Relaxed structures: I4/mmm TiAl3(101) on P63mc CdS(10-10)

8 cells of TiAl3(101) on 5 of CdS(10-10), with [1-5-1] along [2-423]; the film is strained by +2.6% and −4.3% in the plane and +1.0% along its normal. The learned potential PET-MAD placed the film on the substrate, for up to three pairs of terminations. DFT then relaxed up to 6 Å on each side of the interface, with the rest of the substrate held and the rest of the film rigid, and the same atoms of each slab alone.

The interface (96 Al, 60 Cd, 60 S and 32 Ti atoms), relaxed in r2SCAN+rVV10:
248
Lattice="-8.2985 6.7608 0 -4.1492 -13.5215 0 0 0 48" pbc="T T F"
S -6.224 -9.503 6.946
S -10.373 -2.742 6.946
S -6.224 -2.742 6.946
S -2.075 -2.742 6.946
S -6.224 4.019 6.946
Cd -10.37 -7.217 7.698
Cd -6.221 -7.217 7.698
Cd -10.37 -0.456 7.698
Cd -6.221 -0.456 7.698
Cd -2.071 -0.456 7.698
Cd -4.149 -10.157 8.186
Cd -8.298 -3.396 8.186
Cd -4.149 -3.396 8.186
Cd -8.298 3.364 8.186
Cd -4.149 3.365 8.186
S -4.147 -12.747 8.335
S -8.297 -5.986 8.335
S -4.147 -5.986 8.335
S -8.297 0.775 8.335
S -4.147 0.775 8.335
S -8.298 -9.345 10.652
S -4.149 -9.345 10.652
S -8.298 -2.584 10.652
S -4.149 -2.584 10.652
S -8.298 4.176 10.652
Cd -8.298 -6.808 10.754
Cd -4.149 -6.808 10.754
Cd -8.298 -0.048 10.754
Cd -4.149 -0.048 10.754
Cd -8.298 6.713 10.754
Cd -6.224 -10.138 11.878
S -10.373 -5.918 11.878
S -6.224 -5.918 11.878
S -2.075 -5.918 11.878
Cd -10.373 -3.378 11.878
Cd -6.224 -3.378 11.878
Cd -2.075 -3.378 11.878
S -6.224 0.842 11.878
S -2.075 0.842 11.878
Cd -6.224 3.383 11.878
S -6.224 -9.299 14.274
Cd -10.373 -6.758 14.274
Cd -6.224 -6.758 14.274
Cd -2.075 -6.758 14.274
S -10.373 -2.538 14.274
S -6.224 -2.538 14.274
S -2.075 -2.538 14.274
Cd -6.224 0.003 14.274
Cd -2.075 0.003 14.274
S -6.224 4.223 14.274
S -4.149 -12.679 15.472
Cd -8.299 -10.138 15.472
Cd -4.149 -10.138 15.472
S -8.299 -5.918 15.472
S -4.149 -5.918 15.472
Cd -8.299 -3.378 15.472
Cd -4.149 -3.378 15.472
S -8.299 0.842 15.472
S -4.149 0.842 15.472
Cd -8.299 3.383 15.472
Cd -4.149 -13.519 17.867
S -8.299 -9.299 17.867
S -4.149 -9.299 17.867
Cd -8.299 -6.758 17.867
Cd -4.149 -6.758 17.867
S -8.299 -2.538 17.867
S -4.149 -2.538 17.867
Cd -8.299 0.003 17.867
Cd -4.149 0.003 17.867
S -8.299 4.223 17.867
Cd -6.224 -10.138 19.065
S -10.373 -5.918 19.065
S -6.224 -5.918 19.065
S -2.075 -5.918 19.065
Cd -10.373 -3.378 19.065
Cd -6.224 -3.378 19.065
Cd -2.075 -3.378 19.065
S -6.224 0.842 19.065
S -2.075 0.842 19.065
Cd -6.224 3.383 19.065
S -6.224 -9.299 21.46
Cd -10.373 -6.758 21.46
Cd -6.224 -6.758 21.46
Cd -2.075 -6.758 21.46
S -10.373 -2.538 21.46
S -6.224 -2.538 21.46
S -2.075 -2.538 21.46
Cd -6.224 0.003 21.46
Cd -2.075 0.003 21.46
S -6.224 4.223 21.46
Cd -4.153 -10.212 22.503
Cd -8.302 -10.108 22.621
Cd -8.282 -3.435 22.595
S -4.14 0.885 22.591
Cd -8.299 3.362 22.618
S -4.152 -12.719 22.652
Cd -4.142 -3.386 22.679
S -8.314 0.807 22.693
S -8.297 -5.967 22.774
S -4.13 -5.955 22.808
S -4.065 -9.457 24.879
S -8.282 -9.217 24.944
S -8.57 4.171 24.944
S -8.236 -2.711 25.002
S -4.301 -2.47 25.005
Cd -8.181 -0.183 25.007
Cd -0.198 -0.083 25.004
Cd -4.133 0.037 24.962
Cd -4.076 -6.96 25.15
Cd -8.314 -6.694 25.256
S -6.201 1.146 26.008
Cd -6.383 3.733 26.207
Cd -6.17 -9.941 26.255
Cd -10.364 -3.457 26.331
S -2.148 0.919 26.34
S -10.622 -6.41 26.504
Cd -2.37 -2.937 26.616
S -6.003 -6.111 26.696
Cd -6.317 -2.438 26.794
S -10.154 -0.289 26.903
Al -6.032 0.218 28.117
Al -9.614 1.55 28.105
Al -4.035 -9.753 28.229
Al -4.941 -4.603 28.163
Al -2.371 -0.505 28.154
Al -6.982 5.477 28.172
Al -7.681 -8.948 28.268
Al -8.56 -3.842 28.296
Ti -10.742 -5.277 28.82
Ti -6.147 -11.24 28.888
Ti -3.429 -7.055 28.905
Ti -7.128 -6.209 28.928
Ti -8.269 -1.137 28.926
Ti -0.902 -2.776 29.005
Ti -4.506 -2.018 28.978
Ti -5.629 3.109 29.004
Al -0.416 -0.08 29.812
Al -4.096 0.724 29.789
Al -7.668 1.521 29.826
Al -5.641 -8.537 29.876
Al -9.26 -7.688 29.915
Al -3.021 -4.351 29.895
Al -6.623 -3.531 29.906
Al -10.307 -2.643 29.9
Al -4.151 -10.952 30.699
Al -7.776 -10.122 30.744
Al -5.163 -5.885 30.701
Al -8.835 -5.028 30.734
Al -2.578 -1.628 30.749
Al -6.238 -0.844 30.72
Al -9.846 0.084 30.725
Al -7.252 4.268 30.767
Al -3.691 -8.212 31.629
Al -7.315 -7.361 31.639
Al -10.969 -6.501 31.625
Al -4.713 -3.153 31.623
Al -8.368 -2.313 31.617
Al -2.143 1.084 31.59
Al -5.766 1.916 31.62
Al -9.381 2.76 31.615
Ti -5.814 -9.732 32.495
Ti -9.442 -8.886 32.495
Ti -3.225 -5.509 32.503
Ti -6.85 -4.674 32.496
Ti -10.496 -3.811 32.509
Ti -0.627 -1.27 32.477
Ti -4.266 -0.435 32.468
Ti -7.887 0.402 32.49
Al -4.322 -12.081 33.372
Al -5.343 -7.013 33.383
Al -8.981 -6.165 33.375
Al -2.744 -2.797 33.379
Al -6.386 -1.95 33.374
Al -10.012 -1.101 33.377
Al -3.786 2.273 33.377
Al -7.42 3.119 33.382
Al -3.855 -9.37 34.257
Al -7.486 -8.525 34.257
Al -11.116 -7.68 34.257
Al -4.893 -4.3 34.257
Al -8.523 -3.455 34.257
Al -2.299 -0.074 34.257
Al -5.93 0.771 34.257
Al -9.56 1.616 34.257
Al -6.006 -10.884 35.139
Al -3.412 -6.659 35.139
Al -7.043 -5.814 35.139
Al -10.673 -4.968 35.139
Al -0.819 -2.433 35.139
Al -4.45 -1.588 35.139
Al -8.08 -0.743 35.139
Al -5.487 3.483 35.139
Ti -5.541 -8.175 36.016
Ti -9.172 -7.329 36.016
Ti -2.948 -3.949 36.016
Ti -6.579 -3.104 36.016
Ti -10.209 -2.259 36.016
Ti -0.355 0.276 36.016
Ti -3.985 1.122 36.016
Ti -7.616 1.967 36.016
Al -4.031 -10.535 36.886
Al -7.662 -9.69 36.886
Al -5.068 -5.464 36.886
Al -8.699 -4.619 36.886
Al -2.475 -1.239 36.886
Al -6.106 -0.393 36.886
Al -9.736 0.452 36.886
Al -7.143 4.677 36.886
Al -3.584 -7.813 37.757
Al -7.215 -6.968 37.757
Al -10.845 -6.123 37.757
Al -4.622 -2.742 37.757
Al -8.252 -1.897 37.757
Al -2.028 1.483 37.757
Al -5.659 2.328 37.757
Al -9.29 3.173 37.757
Al -5.723 -9.32 38.621
Al -9.353 -8.475 38.621
Al -3.129 -5.094 38.621
Al -6.76 -4.249 38.621
Al -10.39 -3.404 38.621
Al -0.536 -0.869 38.621
Al -4.167 -0.024 38.621
Al -7.797 0.822 38.621
Ti -4.232 -11.683 39.525
Ti -5.269 -6.613 39.525
Ti -8.9 -5.768 39.525
Ti -2.676 -2.387 39.525
Ti -6.306 -1.542 39.525
Ti -9.937 -0.697 39.525
Ti -3.713 2.683 39.525
Ti -7.344 3.528 39.525
Al -3.719 -8.894 40.399
Al -7.35 -8.049 40.399
Al -10.981 -7.204 40.399
Al -4.757 -3.824 40.399
Al -8.387 -2.979 40.399
Al -2.163 0.402 40.399
Al -5.794 1.247 40.399
Al -9.425 2.092 40.399
Al -5.862 -10.172 41.14
Al -3.269 -5.946 41.14
Al -6.899 -5.101 41.14
Al -10.53 -4.256 41.14
Al -0.675 -1.721 41.14
Al -4.306 -0.876 41.14
Al -7.937 -0.031 41.14
Al -5.343 4.195 41.14

The strained slab of I4/mmm TiAl3(101) alone (96 Al and 32 Ti atoms), relaxed in r2SCAN+rVV10:
128
Lattice="-8.2985 6.7608 0 -4.1492 -13.5215 0 0 0 26.88" pbc="T T F"
Al -3.945 -9.835 6.919
Al -7.576 -8.99 6.919
Al -4.982 -4.765 6.919
Al -8.613 -3.92 6.919
Al -2.389 -0.539 6.919
Al -6.02 0.306 6.919
Al -9.65 1.151 6.919
Al -7.057 5.376 6.919
Ti -6.111 -11.276 7.697
Ti -3.517 -7.05 7.697
Ti -7.148 -6.205 7.697
Ti -10.779 -5.36 7.697
Ti -0.924 -2.825 7.697
Ti -4.555 -1.98 7.697
Ti -8.185 -1.135 7.697
Ti -5.592 3.091 7.697
Al -5.619 -8.577 8.602
Al -9.25 -7.732 8.602
Al -3.026 -4.351 8.602
Al -6.656 -3.506 8.602
Al -10.287 -2.661 8.602
Al -0.432 -0.126 8.602
Al -4.063 0.719 8.602
Al -7.694 1.564 8.602
Al -4.142 -10.943 9.489
Al -7.773 -10.098 9.489
Al -5.179 -5.872 9.489
Al -8.81 -5.027 9.489
Al -2.586 -1.647 9.489
Al -6.217 -0.802 9.489
Al -9.847 0.043 9.489
Al -7.254 4.269 9.489
Al -3.691 -8.226 10.382
Al -7.321 -7.381 10.382
Al -10.952 -6.536 10.382
Al -4.728 -3.156 10.382
Al -8.359 -2.311 10.382
Al -2.135 1.07 10.382
Al -5.765 1.915 10.382
Al -9.396 2.76 10.382
Ti -5.818 -9.74 11.274
Ti -9.449 -8.895 11.274
Ti -3.225 -5.515 11.274
Ti -6.855 -4.67 11.274
Ti -10.486 -3.825 11.274
Ti -0.631 -1.289 11.274
Ti -4.262 -0.444 11.274
Ti -7.893 0.401 11.274
Al -4.311 -12.097 12.15
Al -5.348 -7.027 12.15
Al -8.979 -6.181 12.15
Al -2.755 -2.801 12.15
Al -6.386 -1.956 12.15
Al -10.016 -1.111 12.15
Al -3.792 2.269 12.15
Al -7.423 3.115 12.15
Al -3.855 -9.378 13.034
Al -7.486 -8.533 13.034
Al -11.117 -7.688 13.034
Al -4.893 -4.308 13.034
Al -8.523 -3.463 13.034
Al -2.299 -0.082 13.034
Al -5.93 0.763 13.034
Al -9.56 1.608 13.034
Al -6.006 -10.892 13.916
Al -3.412 -6.667 13.916
Al -7.043 -5.822 13.916
Al -10.674 -4.977 13.916
Al -0.819 -2.441 13.916
Al -4.45 -1.596 13.916
Al -8.08 -0.751 13.916
Al -5.487 3.474 13.916
Ti -5.541 -8.183 14.794
Ti -9.172 -7.338 14.794
Ti -2.948 -3.957 14.794
Ti -6.579 -3.112 14.794
Ti -10.209 -2.267 14.794
Ti -0.355 0.268 14.794
Ti -3.985 1.113 14.794
Ti -7.616 1.959 14.794
Al -4.031 -10.543 15.664
Al -7.662 -9.698 15.664
Al -5.068 -5.472 15.664
Al -8.699 -4.627 15.664
Al -2.475 -1.247 15.664
Al -6.106 -0.402 15.664
Al -9.736 0.444 15.664
Al -7.143 4.669 15.664
Al -3.584 -7.821 16.534
Al -7.215 -6.976 16.534
Al -10.846 -6.131 16.534
Al -4.622 -2.751 16.534
Al -8.252 -1.905 16.534
Al -2.028 1.475 16.534
Al -5.659 2.32 16.534
Al -9.29 3.165 16.534
Al -5.723 -9.328 17.399
Al -9.353 -8.483 17.399
Al -3.129 -5.102 17.399
Al -6.76 -4.257 17.399
Al -10.39 -3.412 17.399
Al -0.536 -0.877 17.399
Al -4.167 -0.032 17.399
Al -7.797 0.813 17.399
Ti -4.232 -11.691 18.303
Ti -5.269 -6.621 18.303
Ti -8.9 -5.776 18.303
Ti -2.676 -2.395 18.303
Ti -6.306 -1.55 18.303
Ti -9.937 -0.705 18.303
Ti -3.713 2.675 18.303
Ti -7.344 3.52 18.303
Al -3.72 -8.902 19.177
Al -7.35 -8.057 19.177
Al -10.981 -7.212 19.177
Al -4.757 -3.832 19.177
Al -8.387 -2.987 19.177
Al -2.163 0.394 19.177
Al -5.794 1.239 19.177
Al -9.425 2.084 19.177
Al -5.862 -10.18 19.918
Al -3.269 -5.954 19.918
Al -6.899 -5.109 19.918
Al -10.53 -4.264 19.918
Al -0.675 -1.729 19.918
Al -4.306 -0.884 19.918
Al -7.937 -0.039 19.918
Al -5.343 4.187 19.918

The interface (96 Al, 60 Cd, 60 S and 32 Ti atoms), relaxed in r2SCAN+rVV10:
248
Lattice="-8.2985 6.7608 0 -4.1492 -13.5215 0 0 0 48" pbc="T T F"
S -6.224 -9.503 6.897
S -10.373 -2.742 6.897
S -6.224 -2.742 6.897
S -2.075 -2.742 6.897
S -6.224 4.019 6.897
Cd -10.37 -7.217 7.649
Cd -6.221 -7.217 7.649
Cd -10.37 -0.456 7.649
Cd -6.221 -0.456 7.649
Cd -2.071 -0.456 7.649
Cd -4.149 -10.157 8.137
Cd -8.298 -3.396 8.137
Cd -4.149 -3.396 8.137
Cd -8.298 3.364 8.137
Cd -4.149 3.365 8.137
S -4.147 -12.747 8.286
S -8.297 -5.986 8.286
S -4.147 -5.986 8.286
S -8.297 0.775 8.286
S -4.147 0.775 8.286
S -8.298 -9.345 10.603
S -4.149 -9.345 10.603
S -8.298 -2.584 10.603
S -4.149 -2.584 10.603
S -8.298 4.176 10.603
Cd -8.298 -6.808 10.705
Cd -4.149 -6.808 10.705
Cd -8.298 -0.048 10.705
Cd -4.149 -0.048 10.705
Cd -8.298 6.713 10.705
Cd -6.224 -10.138 11.829
S -10.373 -5.918 11.829
S -6.224 -5.918 11.829
S -2.075 -5.918 11.829
Cd -10.373 -3.378 11.829
Cd -6.224 -3.378 11.829
Cd -2.075 -3.378 11.829
S -6.224 0.842 11.829
S -2.075 0.842 11.829
Cd -6.224 3.383 11.829
S -6.224 -9.299 14.225
Cd -10.373 -6.758 14.225
Cd -6.224 -6.758 14.225
Cd -2.075 -6.758 14.225
S -10.373 -2.538 14.225
S -6.224 -2.538 14.225
S -2.075 -2.538 14.225
Cd -6.224 0.003 14.225
Cd -2.075 0.003 14.225
S -6.224 4.223 14.225
S -4.149 -12.679 15.423
Cd -8.299 -10.138 15.423
Cd -4.149 -10.138 15.423
S -8.299 -5.918 15.423
S -4.149 -5.918 15.423
Cd -8.299 -3.378 15.423
Cd -4.149 -3.378 15.423
S -8.299 0.842 15.423
S -4.149 0.842 15.423
Cd -8.299 3.383 15.423
Cd -4.149 -13.519 17.818
S -8.299 -9.299 17.818
S -4.149 -9.299 17.818
Cd -8.299 -6.758 17.818
Cd -4.149 -6.758 17.818
S -8.299 -2.538 17.818
S -4.149 -2.538 17.818
Cd -8.299 0.003 17.818
Cd -4.149 0.003 17.818
S -8.299 4.223 17.818
Cd -6.224 -10.138 19.016
S -10.373 -5.918 19.016
S -6.224 -5.918 19.016
S -2.075 -5.918 19.016
Cd -10.373 -3.378 19.016
Cd -6.224 -3.378 19.016
Cd -2.075 -3.378 19.016
S -6.224 0.842 19.016
S -2.075 0.842 19.016
Cd -6.224 3.383 19.016
S -6.224 -9.299 21.412
Cd -10.373 -6.758 21.412
Cd -6.224 -6.758 21.412
Cd -2.075 -6.758 21.412
S -10.373 -2.538 21.412
S -6.224 -2.538 21.412
S -2.075 -2.538 21.412
Cd -6.224 0.003 21.412
Cd -2.075 0.003 21.412
S -6.224 4.223 21.412
S -8.303 -5.729 22.41
S -4.148 -12.666 22.485
S -4.152 -5.82 22.502
Cd -4.16 -10.152 22.598
S -4.146 0.782 22.59
Cd -8.293 3.329 22.583
Cd -4.148 3.314 22.623
Cd -4.147 -3.268 22.673
S -8.314 0.778 22.67
Cd -8.297 -3.189 22.765
Cd -8.443 -6.85 24.603
Cd -4.151 -6.928 24.706
Cd -0.166 -0.048 24.824
S -3.944 -9.395 24.989
S -8.092 -9.28 24.958
Cd -4.16 -0.012 25.038
S -8.439 4.213 24.953
Cd -8.319 0.07 25.134
S -4.274 -2.567 25.153
S -8.155 -2.485 25.369
S -6.345 -6.183 25.841
S -10.449 -5.873 25.794
S -2.07 1.238 25.774
S -6.167 1.302 25.804
S -2.29 -6.157 26.243
Cd -6.155 4.052 26.161
Cd -2.216 -3.398 26.39
Cd -5.882 -9.592 26.635
Cd -10.378 -3.331 26.705
Cd -6.126 -3.842 26.75
Al -6.893 -7.007 27.945
Al -8.035 -2.157 27.924
Al -3.186 -7.592 27.998
Al -10.561 -6.398 27.995
Al -1.735 1.075 27.991
Al -5.581 1.861 27.97
Al -4.294 -2.268 28.185
Al -8.698 2.921 28.251
Al -3.788 -10.905 28.934
Al -7.507 -10.1 28.865
Al -8.422 -4.864 28.923
Al -6.72 4.433 28.888
Al -4.778 -5.671 28.991
Al -2.021 -1.516 28.968
Al -6.041 -0.591 29.032
Al -9.225 0.179 28.951
Ti -5.293 -8.474 29.569
Ti -9.994 -2.542 29.638
Ti -8.855 -7.598 29.747
Ti -2.658 -4.189 29.717
Ti -6.285 -3.362 29.671
Ti -3.774 0.749 29.745
Ti -0.049 -0.018 29.814
Ti -7.317 1.619 29.991
Al -5.781 -11.2 30.614
Al -3.102 -6.938 30.615
Al -6.765 -6.091 30.646
Al -10.386 -5.263 30.652
Al -4.159 -1.867 30.733
Al -5.225 3.181 30.697
Al -8.777 4.022 30.7
Al -7.845 -1.078 30.762
Al -3.619 -9.654 31.464
Al -7.191 -8.825 31.474
Al -4.621 -4.566 31.524
Al -8.268 -3.731 31.503
Al -10.804 -7.948 31.55
Al -2.031 -0.338 31.551
Al -5.641 0.446 31.62
Al -9.318 1.336 31.59
Al -4.042 -12.357 32.404
Al -5.069 -7.304 32.388
Al -8.688 -6.447 32.425
Al -2.474 -3.094 32.42
Al -6.116 -2.263 32.436
Al -9.786 -1.408 32.431
Al -3.509 1.982 32.43
Al -7.132 2.829 32.474
Ti -5.544 -10.017 33.283
Ti -9.146 -9.168 33.292
Ti -2.96 -5.802 33.299
Ti -6.575 -4.951 33.29
Ti -10.22 -4.096 33.287
Ti -3.975 -0.738 33.321
Ti -7.625 0.117 33.327
Ti -8.643 5.199 33.292
Al -3.42 -8.51 34.185
Al -7.051 -7.665 34.185
Al -10.681 -6.82 34.185
Al -4.457 -3.439 34.185
Al -8.088 -2.594 34.185
Al -1.864 0.786 34.185
Al -5.495 1.631 34.185
Al -9.125 2.476 34.185
Al -3.863 -11.22 35.069
Al -7.494 -10.375 35.069
Al -4.9 -6.15 35.069
Al -8.531 -5.305 35.069
Al -2.307 -1.924 35.069
Al -5.938 -1.079 35.069
Al -9.568 -0.234 35.069
Al -6.975 3.991 35.069
Al -5.343 -8.861 35.952
Al -8.974 -8.016 35.952
Al -2.75 -4.636 35.952
Al -6.381 -3.791 35.952
Al -10.011 -2.946 35.952
Al -0.157 -0.41 35.952
Al -3.787 0.435 35.952
Al -7.418 1.28 35.952
Ti -5.815 -11.577 36.814
Ti -3.222 -7.352 36.814
Ti -6.852 -6.507 36.814
Ti -10.483 -5.662 36.814
Ti -4.259 -2.281 36.814
Ti -7.89 -1.436 36.814
Ti -5.296 2.789 36.814
Ti -8.927 3.634 36.814
Al -3.695 -10.057 37.701
Al -7.325 -9.212 37.701
Al -4.732 -4.987 37.701
Al -8.363 -4.141 37.701
Al -2.139 -0.761 37.701
Al -5.769 0.084 37.701
Al -9.4 0.929 37.701
Al -6.807 5.155 37.701
Al -4.139 -12.763 38.57
Al -5.176 -7.693 38.57
Al -8.807 -6.848 38.57
Al -2.583 -3.467 38.57
Al -6.214 -2.622 38.57
Al -9.844 -1.777 38.57
Al -3.62 1.603 38.57
Al -7.251 2.448 38.57
Al -5.615 -10.398 39.482
Al -3.022 -6.172 39.482
Al -6.652 -5.327 39.482
Al -10.283 -4.482 39.482
Al -4.059 -1.102 39.482
Al -7.689 -0.257 39.482
Al -5.096 3.969 39.482
Al -8.727 4.814 39.482
Ti -3.511 -8.893 40.343
Ti -7.141 -8.047 40.343
Ti -10.772 -7.202 40.343
Ti -4.548 -3.822 40.343
Ti -8.179 -2.977 40.343
Ti -1.955 0.404 40.343
Ti -5.585 1.249 40.343
Ti -9.216 2.094 40.343
Al -3.95 -11.683 41.15
Al -4.987 -6.612 41.15
Al -8.618 -5.767 41.15
Al -2.394 -2.387 41.15
Al -6.025 -1.542 41.15
Al -9.655 -0.697 41.15
Al -3.431 2.684 41.15
Al -7.062 3.529 41.15

The strained slab of I4/mmm TiAl3(101) alone (96 Al and 32 Ti atoms), relaxed in r2SCAN+rVV10:
128
Lattice="-8.2985 6.7608 0 -4.1492 -13.5215 0 0 0 26.88" pbc="T T F"
Al -5.853 -11.979 6.936
Al -3.259 -7.76 6.936
Al -6.89 -6.908 6.936
Al -10.52 -6.07 6.936
Al -4.296 -2.691 6.936
Al -7.927 -1.836 6.936
Al -5.333 2.381 6.935
Al -8.964 3.235 6.936
Al -3.716 -10.725 7.668
Al -7.35 -9.878 7.669
Al -4.753 -5.654 7.668
Al -8.388 -4.808 7.669
Al -2.164 -1.427 7.669
Al -5.79 -0.584 7.668
Al -9.425 0.263 7.669
Al -6.827 4.487 7.668
Ti -5.26 -8.446 8.53
Ti -8.889 -7.6 8.531
Ti -2.665 -4.22 8.531
Ti -6.298 -3.375 8.53
Ti -9.926 -2.53 8.531
Ti -0.074 0.005 8.53
Ti -3.703 0.851 8.532
Ti -7.335 1.696 8.53
Al -5.72 -11.151 9.459
Al -3.127 -6.926 9.459
Al -6.757 -6.08 9.459
Al -10.388 -5.236 9.459
Al -4.164 -1.855 9.459
Al -7.794 -1.009 9.459
Al -5.201 3.215 9.459
Al -8.832 4.061 9.459
Al -3.577 -9.632 10.313
Al -7.208 -8.787 10.313
Al -10.838 -7.942 10.313
Al -4.614 -4.561 10.313
Al -8.245 -3.716 10.313
Al -2.021 -0.336 10.313
Al -5.652 0.509 10.313
Al -9.282 1.354 10.313
Al -4.032 -12.372 11.199
Al -5.069 -7.301 11.199
Al -8.7 -6.456 11.199
Al -2.476 -3.076 11.199
Al -6.107 -2.231 11.199
Al -9.737 -1.386 11.199
Al -3.513 1.995 11.199
Al -7.144 2.84 11.199
Ti -5.535 -10.009 12.071
Ti -9.166 -9.164 12.071
Ti -2.942 -5.783 12.071
Ti -6.573 -4.938 12.071
Ti -10.203 -4.093 12.071
Ti -3.98 -0.712 12.071
Ti -7.61 0.132 12.071
Ti -8.647 5.203 12.071
Al -3.417 -8.495 12.954
Al -7.048 -7.65 12.954
Al -10.678 -6.805 12.954
Al -4.454 -3.424 12.954
Al -8.085 -2.579 12.954
Al -1.861 0.801 12.954
Al -5.492 1.646 12.954
Al -9.122 2.491 12.954
Al -3.86 -11.205 13.839
Al -7.491 -10.36 13.839
Al -4.897 -6.135 13.839
Al -8.528 -5.29 13.839
Al -2.304 -1.909 13.839
Al -5.935 -1.064 13.839
Al -9.565 -0.219 13.839
Al -6.972 4.006 13.839
Al -5.34 -8.846 14.721
Al -8.971 -8.001 14.721
Al -2.747 -4.621 14.721
Al -6.378 -3.776 14.721
Al -10.008 -2.931 14.721
Al -0.154 -0.395 14.721
Al -3.784 0.45 14.721
Al -7.415 1.295 14.721
Ti -5.812 -11.562 15.584
Ti -3.219 -7.337 15.584
Ti -6.849 -6.492 15.584
Ti -10.48 -5.647 15.584
Ti -4.256 -2.266 15.584
Ti -7.887 -1.421 15.584
Ti -5.293 2.804 15.584
Ti -8.924 3.649 15.584
Al -3.692 -10.042 16.471
Al -7.322 -9.197 16.471
Al -4.729 -4.972 16.471
Al -8.36 -4.126 16.471
Al -2.136 -0.746 16.471
Al -5.766 0.099 16.471
Al -9.397 0.944 16.471
Al -6.804 5.17 16.471
Al -4.136 -12.748 17.339
Al -5.173 -7.678 17.339
Al -8.804 -6.833 17.339
Al -2.58 -3.452 17.339
Al -6.211 -2.607 17.339
Al -9.841 -1.762 17.339
Al -3.617 1.618 17.339
Al -7.248 2.463 17.339
Al -5.612 -10.383 18.252
Al -3.018 -6.157 18.252
Al -6.649 -5.312 18.252
Al -10.28 -4.467 18.252
Al -4.056 -1.087 18.252
Al -7.686 -0.242 18.252
Al -5.093 3.984 18.252
Al -8.724 4.829 18.252
Ti -3.508 -8.877 19.113
Ti -7.138 -8.032 19.113
Ti -10.769 -7.187 19.113
Ti -4.545 -3.807 19.113
Ti -8.176 -2.962 19.113
Ti -1.952 0.419 19.113
Ti -5.582 1.264 19.113
Ti -9.213 2.109 19.113
Al -3.947 -11.668 19.919
Al -4.984 -6.597 19.919
Al -8.615 -5.752 19.919
Al -2.391 -2.372 19.919
Al -6.021 -1.527 19.919
Al -9.652 -0.681 19.919
Al -3.428 2.699 19.919
Al -7.059 3.544 19.919
